Relaxed surfaces of Al4LiSb4Br (Pmn21)

Miller indices refer to the conventional cell with roughly a = 4.3 Å, b = 21.6 Å, c = 6.1 Å. A slab's termination, or an adsorbate's site, needn't be the most stable one. Unless it was free, the lattice is the bulk crystal's, which may come from another functional.

A (152) slab (40 Al, 10 Br, 10 Li and 40 Sb atoms), relaxed in r2SCAN+rVV10 with the first 20 atoms held:
100
Lattice="10.6228 0 0 -3.5674 24.8323 0 0 0 23.4051" pbc="T T F"
Li -0.217 14.002 11.467
Br 0.723 11.574 11.584
Li 3.327 11.749 11.601
Br 7.802 14.103 11.61
Sb 4.392 16.25 11.632
Al 7.015 8.983 11.672
Al 7.007 16.562 11.747
Sb 0.933 18.818 11.82
Al 3.599 18.776 11.811
Sb -2.623 21.331 11.817
Al 0.038 21.336 11.828
Al 7.118 23.844 11.844
Sb 4.459 23.851 11.843
Sb 4.483 1.529 11.859
Al 7.142 1.532 11.866
Al 3.597 4.041 11.88
Sb 0.937 4.053 11.878
Sb 8.028 6.548 11.905
Al 0.071 6.577 11.938
Sb 4.4 9.237 11.887
Sb 4.363 1.412 7.231
Sb 0.836 3.896 7.248
Sb 7.941 6.394 7.249
Sb 0.728 11.497 7.228
Sb 0.657 18.751 7.192
Sb -2.791 21.261 7.19
Sb 4.32 23.747 7.221
Sb 4.44 8.771 7.27
Br 7.579 14.01 7.271
Br 4.066 16.653 7.394
Li 6.645 16.23 7.494
Li -0.607 13.854 7.668
Al 3.091 10.896 7.901
Al 6.862 1.216 8.029
Al 3.336 3.706 8.044
Al -0.311 21.099 8
Al 6.82 23.555 8.016
Al -0.183 6.187 8.061
Al 6.957 8.685 8.096
Al 3.075 18.772 8.09
Al -0.049 10.233 9.356
Br 4.22 12.733 9.37
Li 6.824 12.967 9.383
Li 3.234 15.112 9.37
Br 0.655 15.334 9.416
Sb 7.914 17.553 9.479
Al 3.635 0.367 9.59
Al 0.102 2.867 9.617
Al 7.19 5.374 9.625
Al -0.1 17.784 9.593
Al 7.233 20.109 9.553
Al 3.609 22.694 9.578
Sb 0.965 0.333 9.696
Sb 8.054 2.841 9.707
Sb 4.517 5.337 9.728
Al 3.667 7.873 9.695
Sb 7.957 10.488 9.7
Sb 4.534 20.171 9.704
Sb 0.937 22.666 9.681
Sb 0.991 7.825 9.757
Br 7.818 10.35 13.715
Li -0.236 10.37 13.701
Br 4.318 12.856 13.748
Sb 0.931 15.122 13.661
Li 6.985 12.828 13.831
Al 3.502 7.695 13.859
Sb 0.973 0.29 14.003
Sb 8.057 2.824 14.006
Al 3.558 15.316 13.984
Sb 8.035 17.578 13.971
Sb 4.482 20.096 13.969
Sb 0.948 22.608 13.989
Al 3.641 0.305 14.106
Al 0.103 2.819 14.135
Sb 4.579 5.286 14.053
Sb 0.892 7.914 14.101
Al 0.091 17.595 14.073
Al 7.155 20.107 14.072
Al 3.618 22.626 14.094
Al 7.263 5.388 14.247
Li 3.074 11.021 15.075
Al -0.453 13.839 15.417
Li 6.943 8.744 15.564
Al 3.291 18.438 15.631
Al -0.238 20.947 15.647
Al 6.902 1.148 15.659
Al 3.336 3.626 15.677
Al -0.243 6.118 15.688
Al 6.865 15.914 15.654
Al 6.849 23.454 15.654
Br 4.37 9.019 15.83
Br 0.687 11.679 15.754
Sb 7.838 13.649 16.418
Sb 4.325 16.121 16.385
Sb 0.794 18.654 16.433
Sb -2.744 21.148 16.43
Sb 4.349 23.666 16.448
Sb 4.398 1.331 16.454
Sb 0.854 3.835 16.484
Sb 7.96 6.413 16.522

A (100) slab (24 Al, 6 Br, 6 Li and 24 Sb atoms), relaxed in r2SCAN+rVV10:
60
Lattice="6.1422 0 0 0 21.4402 0 0 0 25.1138" pbc="T T F"
Sb 4.811 3.199 6.779
Sb 4.798 7.612 6.776
Sb 4.81 20.322 6.833
Sb 4.82 16.009 6.902
Br 4.244 11.933 7.396
Al 3.613 5.44 7.524
Al 3.55 1.067 7.633
Li 3.014 9.505 7.583
Al 3.542 18.197 7.698
Al 3.348 14.146 7.931
Al 6.123 3.258 9.113
Al 5.898 7.379 9.105
Sb 1.563 5.415 9.237
Al 6.105 20.352 9.182
Sb 1.517 1.075 9.311
Al 6.125 16.006 9.282
Br 1.209 9.588 9.36
Li 5.761 11.548 9.418
Sb 1.516 18.184 9.378
Sb 1.331 13.721 9.465
Sb 4.499 7.701 11.341
Sb 4.629 3.246 11.361
Al 3.104 5.438 11.416
Sb 4.631 20.356 11.428
Al 3.073 1.085 11.494
Li 2.65 9.727 11.49
Br 4.222 11.837 11.525
Sb 4.634 16.032 11.507
Al 2.869 14.057 11.617
Al 3.068 18.202 11.573
Al 6.139 3.239 13.541
Al 5.94 7.383 13.496
Sb 1.563 5.408 13.607
Br 1.151 9.603 13.589
Li 5.721 11.713 13.624
Al 0.002 20.355 13.62
Sb 1.559 1.084 13.686
Al 0.033 16.002 13.698
Sb 1.428 13.739 13.773
Sb 1.557 18.194 13.753
Sb 4.402 7.719 15.648
Sb 4.587 3.256 15.736
Li 2.69 9.892 15.695
Al 3.054 5.434 15.832
Br 4.28 11.852 15.754
Sb 4.588 20.365 15.803
Al 3.033 1.088 15.932
Sb 4.634 16.025 15.877
Al 2.827 14.061 16.009
Al 3.052 18.182 16.001
Al 0.277 7.294 17.182
Al 0.471 3.243 17.415
Li 6.085 11.935 17.531
Al 0.479 20.373 17.481
Al 0.541 16 17.59
Br 1.173 9.507 17.717
Sb 1.749 5.431 18.212
Sb 1.738 1.118 18.28
Sb 1.727 13.828 18.338
Sb 1.74 18.241 18.335

A (103) slab (48 Al, 12 Br, 12 Li and 48 Sb atoms), relaxed in r2SCAN+rVV10 with the first 40 atoms held:
120
Lattice="14.3785 0 0 0 21.4402 0 0 0 24.3554" pbc="T T F"
Br 0.546 9.622 10.842
Br 7.735 11.818 10.842
Sb 7.833 7.757 11.051
Sb 0.644 13.683 11.051
Sb 0.7 1.088 11.168
Sb 7.887 3.277 11.164
Sb 0.707 5.445 11.184
Li 3.123 9.781 11.224
Li 10.312 11.659 11.224
Sb 7.896 15.996 11.184
Sb 0.698 18.163 11.164
Sb 7.889 20.352 11.168
Al 10.418 7.43 11.45
Al 3.229 14.011 11.45
Al 3.317 1.094 11.636
Al 10.506 3.267 11.635
Al 3.317 18.173 11.635
Al 10.506 20.347 11.636
Al 3.329 5.486 11.662
Al 10.518 15.954 11.662
Br 11.006 9.622 12.694
Br 3.817 11.818 12.694
Sb 3.915 7.757 12.902
Sb 11.104 13.683 12.902
Sb 11.16 1.088 13.02
Sb 3.969 3.277 13.016
Sb 11.167 5.445 13.035
Sb 3.978 15.996 13.035
Sb 11.158 18.163 13.016
Sb 3.971 20.352 13.02
Li 13.583 9.781 13.076
Li 6.394 11.659 13.076
Al 6.5 7.43 13.301
Al 13.689 14.011 13.301
Al 13.777 1.094 13.487
Al 6.588 3.267 13.486
Al 13.789 5.486 13.513
Al 6.6 15.954 13.513
Al 13.777 18.173 13.486
Al 6.588 20.347 13.487
Sb 1.23 3.92 7.237
Sb 1.121 6.856 7.164
Br 8.064 10.414 7.192
Br 0.875 11.026 7.192
Sb 8.31 14.584 7.164
Sb 8.42 17.52 7.237
Sb 8.408 1.823 7.274
Sb 8.506 4.748 7.289
Sb 1.317 16.692 7.289
Sb 1.219 19.617 7.274
Li 10.281 9.817 7.751
Li 3.091 11.624 7.751
Al 10.671 1.216 8.411
Al 3.499 3.362 8.401
Al 10.78 5.33 8.448
Al 3.361 7.178 8.397
Al 10.55 14.262 8.397
Al 3.591 16.11 8.448
Al 10.688 18.078 8.401
Al 3.482 20.224 8.411
Br 4.226 9.418 8.854
Br 11.415 12.022 8.854
Sb 11.675 7.739 9.093
Sb 4.485 13.701 9.093
Sb 4.572 1.074 9.214
Sb 11.762 20.366 9.214
Li 7.103 9.787 9.283
Li 14.292 11.653 9.283
Sb 12.018 3.226 9.361
Sb 4.869 5.348 9.396
Sb 12.058 16.092 9.396
Sb 4.829 18.214 9.361
Al 14.291 7.366 9.571
Al 7.102 14.074 9.571
Al 7.316 1.15 9.686
Al 0.276 3.307 9.72
Al 7.554 5.454 9.735
Al 0.365 15.986 9.735
Al 7.466 18.133 9.72
Al 0.126 20.291 9.686
Br 7.13 9.534 14.478
Br 14.319 11.906 14.478
Sb 14.352 7.795 14.723
Sb 7.163 13.646 14.723
Sb 7.338 1.064 14.817
Sb 0.092 3.253 14.832
Sb 7.281 18.187 14.832
Sb 0.149 20.376 14.817
Sb 7.331 5.486 14.873
Sb 0.141 15.954 14.873
Al 2.52 7.396 15.171
Li 9.832 9.798 15.161
Li 2.643 11.643 15.161
Al 9.709 14.044 15.171
Al 9.983 1.107 15.457
Al 2.697 3.259 15.486
Al 9.886 18.182 15.486
Al 2.793 20.333 15.457
Al 9.97 5.496 15.602
Al 2.78 15.944 15.602
Li 5.26 7.565 16.148
Li 12.449 13.875 16.148
Al 5.382 4.457 16.341
Br 3.411 9.408 16.335
Br 10.6 12.033 16.335
Al 12.571 16.983 16.341
Al 5.385 1.885 16.379
Al 12.552 4.192 16.416
Al 12.542 6.79 16.381
Al 5.353 14.651 16.381
Al 5.363 17.249 16.416
Al 12.575 19.555 16.379
Sb 10.253 7.75 16.926
Sb 3.064 13.69 16.926
Sb 3.04 1.053 17.003
Sb 10.247 3.214 17.03
Sb 3.093 5.515 16.973
Sb 10.282 15.926 16.973
Sb 3.058 18.227 17.03
Sb 10.229 20.387 17.003

A (113) slab (48 Al, 12 Br, 12 Li and 48 Sb atoms), relaxed in r2SCAN+rVV10 with the first 45 atoms held:
120
Lattice="14.3785 0 0 3.9182 21.52 0 0 0 25.2508" pbc="T T F"
Al 3.329 5.296 10.733
Al 10.418 7.25 10.69
Li 3.123 9.613 10.667
Li 10.312 11.484 10.829
Sb 15.023 13.515 10.83
Sb 7.896 15.808 11.161
Al 3.229 13.807 11.256
Sb 15.076 17.969 11.328
Sb 7.889 20.149 11.521
Al 10.518 15.725 11.634
Sb 11.16 0.797 11.708
Al 3.317 17.938 11.798
Sb 3.969 2.978 11.892
Al 10.506 20.104 11.986
Sb 11.167 5.136 12.098
Br 11.006 9.328 12.117
Al 13.777 0.763 12.174
Sb 3.915 7.452 12.165
Br 3.817 11.516 12.306
Al 6.588 2.928 12.36
Al 6.5 7.091 12.534
Li 13.583 9.454 12.511
Al 13.789 5.136 12.578
Li 6.394 11.324 12.673
Sb 11.104 13.356 12.674
Sb 3.978 15.648 13.006
Al 13.689 13.648 13.1
Sb 11.158 17.81 13.173
Sb 3.971 19.99 13.365
Al 6.6 15.566 13.478
Sb 7.242 0.638 13.552
Al 13.777 17.779 13.643
Sb 14.429 2.819 13.737
Al 6.588 19.944 13.831
Sb 7.249 4.977 13.942
Al 9.859 0.603 14.019
Sb 14.376 7.293 14.009
Br 7.088 9.169 13.962
Al 2.669 2.769 14.205
Br 14.277 11.356 14.15
Al 9.871 4.977 14.422
Al 2.582 6.932 14.378
Li 9.665 9.294 14.356
Li 2.475 11.165 14.517
Sb 7.186 13.196 14.519
Sb 8.331 14.927 6.998
Sb 15.666 16.914 7.22
Sb 8.464 17.799 7.396
Li 3.832 11.595 7.546
Sb 15.561 19.792 7.556
Sb 4.457 1.901 7.914
Sb 11.601 3.932 8.005
Sb 11.464 6.863 8.16
Sb 4.489 4.815 8.274
Br 4.178 9.417 8.408
Al 10.465 14.537 8.416
Br 11.141 12.098 8.461
Al 10.726 18.025 8.696
Al 17.831 20.22 8.751
Sb 4.509 13.752 8.9
Al 3.316 16.127 8.855
Al 6.711 1.138 8.987
Al 13.849 3.226 9.148
Li 6.49 9.793 9.229
Al 7.056 14.19 9.274
Al 6.802 5.252 9.412
Al 13.688 7.156 9.394
Li 13.46 11.882 9.373
Sb 12.229 16.045 9.506
Sb 4.802 18.165 9.574
Sb 11.752 20.324 9.579
Al 15.253 15.931 9.738
Sb 0.633 0.928 9.756
Al 7.431 18.079 9.894
Br 14.461 9.412 10.016
Al 14.494 20.215 10.026
Sb 8.07 3.075 10.078
Al 3.377 0.991 10.244
Sb 15.137 5.216 10.245
Sb 7.79 7.575 10.238
Br 7.702 11.792 10.276
Al 10.7 3.132 10.465
Sb 14.476 15.458 14.824
Sb 7.419 17.66 14.916
Al 9.822 13.453 15.02
Sb 14.496 19.847 15.184
Sb 3.427 0.443 15.367
Al 17.098 15.333 15.401
Sb 10.576 2.633 15.528
Br 3.252 9.01 15.708
Al 10.036 17.602 15.705
Sb 3.402 4.851 15.758
Sb 10.591 7.176 15.823
Li 12.516 9.881 15.808
Al 17.132 19.794 15.771
Br 10.368 11.184 15.927
Al 6.081 0.46 15.987
Al 13.167 2.589 16.215
Al 5.204 17.441 16.184
Al 13.166 6.655 16.306
Li 5.92 8.93 16.344
Al 5.446 12.643 16.363
Al 6.026 4.793 16.492
Al 12.585 16.226 16.485
Sb 2.947 12.999 16.643
Al 12.611 18.817 16.72
Al 1.497 1.203 16.989
Sb 10.255 15.211 16.959
Al 8.658 3.473 17.146
Al 1.494 3.782 17.219
Sb 17.312 17.425 17.196
Al 8.666 6.071 17.313
Li 16.079 10.359 17.315
Sb 10.281 19.7 17.361
Sb 13.543 0.241 17.534
Br 13.944 8.867 17.549
Sb 6.373 2.422 17.733
Br 6.38 10.976 17.719
Sb 13.548 4.646 17.955
Sb 6.374 6.888 18.042

A (132) slab (40 Al, 10 Br, 10 Li and 40 Sb atoms), relaxed in r2SCAN+rVV10 with the first 40 atoms held:
100
Lattice="10.6228 0 0 -0.0159 22.7198 0 0 0 26.7398" pbc="T T F"
Sb 4.483 1.414 11.107
Al 7.142 1.417 11.114
Br 7.81 10.393 11.289
Li 10.414 10.568 11.273
Al 0.046 21.659 11.572
Sb 8.01 21.665 11.57
Al 3.479 7.867 11.869
Sb 0.864 8.157 12.032
Sb 0.929 19.187 12.025
Al 3.589 19.193 12.034
Sb 4.485 16.721 12.506
Al 7.15 16.677 12.505
Sb 4.492 5.52 12.562
Al 7.158 5.555 12.589
Sb 7.943 14.163 12.81
Al 10.558 14.492 12.864
Al 0.062 3.054 13.014
Sb 8.024 3.066 13.011
Li 3.335 11.925 13.076
Br 0.731 12.051 13.198
Sb 0.947 0.585 13.472
Al 3.606 0.588 13.478
Li 6.878 9.739 13.637
Br 4.274 9.564 13.654
Sb 4.475 20.836 13.934
Al 7.134 20.83 13.937
Al 10.566 7.038 14.234
Sb 7.951 7.328 14.396
Al 0.054 18.364 14.399
Sb 8.016 18.358 14.389
Sb 0.957 4.691 14.927
Al 3.614 15.848 14.87
Sb 0.949 15.892 14.871
Al 3.622 4.726 14.953
Sb 4.408 13.334 15.175
Al 7.023 13.663 15.229
Sb 4.488 2.237 15.375
Al 7.149 2.225 15.379
Li 10.422 11.096 15.441
Br 7.818 11.222 15.562
Sb 7.886 9.724 7.109
Sb 0.919 6.691 7.594
Al 10.163 8.862 7.803
Sb 4.407 4.442 8.002
Sb 4.064 15.79 7.97
Li 9.123 11.996 8.087
Al 3.43 6.846 8.41
Sb 7.863 1.994 8.57
Br 7.348 13.787 8.571
Al 2.704 17.917 8.823
Al 6.887 4.416 8.873
Br 0.72 10.997 8.886
Al 6.446 16.03 8.902
Sb 0.656 22.259 8.981
Li 3.207 11.323 9.156
Al 10.361 1.984 9.356
Al 7.084 8.699 9.371
Sb 4.308 20.004 9.489
Sb 4.442 8.935 9.612
Al 3.116 22.364 9.77
Al 0.457 17.443 10.074
Sb 8.215 17.568 10.057
Al 0.134 6.372 10.163
Sb 8.07 6.362 10.19
Al 6.846 19.804 10.163
Sb 0.754 14.825 10.367
Al 3.677 3.926 10.545
Al 3.35 15.281 10.534
Sb 0.993 3.889 10.662
Li 6.786 12.685 10.842
Br 4.23 12.845 10.869
Sb 8.042 22.476 15.812
Al 0.087 22.497 15.916
Br 0.68 8.589 16.044
Li 3.373 8.744 16.197
Sb 0.959 20.01 16.285
Al 3.616 20.084 16.375
Al 6.803 6.095 16.547
Sb 4.535 17.628 16.635
Al 10.368 3.273 16.818
Al 7.188 17.492 16.818
Sb 4.265 6.246 16.957
Li 9.608 6.478 16.962
Al 3.372 0.874 17.321
Li 6.708 9.679 17.378
Al 0.143 14.883 17.405
Sb 7.8 14.948 17.406
Sb 7.889 3.773 17.477
Al 3.638 12.857 17.63
Sb 1.02 12.446 17.704
Al 6.926 21.076 17.761
Br 4.402 10.429 17.863
Sb 0.852 1.221 18.037
Al 10.531 18.583 18.248
Br 7.863 7.676 18.294
Sb 4.416 21.492 18.507
Al 3.536 16.154 18.557
Sb 7.987 18.961 18.925
Sb 5.386 14.324 19.198
Sb 1.018 16.49 19.406
